Relaxed crystal structures

CeSi5 (Immm), relaxed in r2SCAN:
{"group": "Immm", "cell": {"a": 3.739, "b": 6.044, "c": 9.294}, "sites": [["Ce", "2a", 0, 0, 0], ["Si", "2d", 0.5, 0, 0.5], ["Si", "8l", 0, 0.195, 0.3278]]}

CaCeSi4 (P6/mmm), relaxed in r2SCAN:
{"group": "P6/mmm", "cell": {"a": 4.049, "c": 8.39}, "sites": [["Ce", "1a", 0, 0, 0], ["Ca", "1b", 0, 0, 0.5], ["Si", "4h", "1/3", "2/3", 0.2493]]}

LaCeSi4 (P6/mmm), relaxed in PBE:
{"group": "P6/mmm", "cell": {"a": 4.108, "c": 8.482}, "sites": [["Ce", "1a", 0, 0, 0], ["La", "1b", 0, 0, 0.5], ["Si", "4h", "1/3", "2/3", 0.2422]]}

CeFeSi2 (P21/m), no spin, relaxed in r2SCAN:
{"group": "P2_1/m", "cell": {"a": 4.283, "b": 4.031, "c": 7.981, "beta": 104.52}, "sites": [["Ce", "2e", 0.6144, 0.25, 0.2077], ["Fe", "2e", 0.8883, 0.25, 0.6079], ["Si", "2e", 0.9452, 0.25, 0.9039], ["Si", "2e", 0.3276, 0.25, 0.5021]]}

Ce2BeSi3 (P-6m2), relaxed in PBE:
{"group": "P-6m2", "cell": {"a": 4.013, "c": 8.255}, "sites": [["Ce", "2g", 0, 0, 0.2529], ["Be", "1c", "1/3", "2/3", 0], ["Si", "1e", "2/3", "1/3", 0], ["Si", "1d", "1/3", "2/3", 0.5], ["Si", "1f", "2/3", "1/3", 0.5]]}

CeThSi4 (P6/mmm), relaxed in PBE:
{"group": "P6/mmm", "cell": {"a": 4.094, "c": 8.315}, "sites": [["Ce", "1a", 0, 0, 0], ["Th", "1b", 0, 0, 0.5], ["Si", "4h", "1/3", "2/3", 0.2462]]}

Ca2CeSi5 (Amm2), relaxed in r2SCAN:
{"group": "Amm2", "cell": {"a": 4.26, "b": 11.959, "c": 6.928}, "sites": [["Ce", "2a", 0, 0, 0.655], ["Ca", "4d", 0, 0.3302, 0.668], ["Si", "2b", 0.5, 0, 0.319], ["Si", "4e", 0.5, 0.1553, 0.8392], ["Si", "4e", 0.5, 0.3321, -0.0022]]}

Ce2GeSi3 (P-6m2), relaxed in PBE:
{"group": "P-6m2", "cell": {"a": 4.135, "c": 8.254}, "sites": [["Ce", "2g", 0, 0, 0.2545], ["Ge", "1c", "1/3", "2/3", 0], ["Si", "1e", "2/3", "1/3", 0], ["Si", "1d", "1/3", "2/3", 0.5], ["Si", "1f", "2/3", "1/3", 0.5]]}
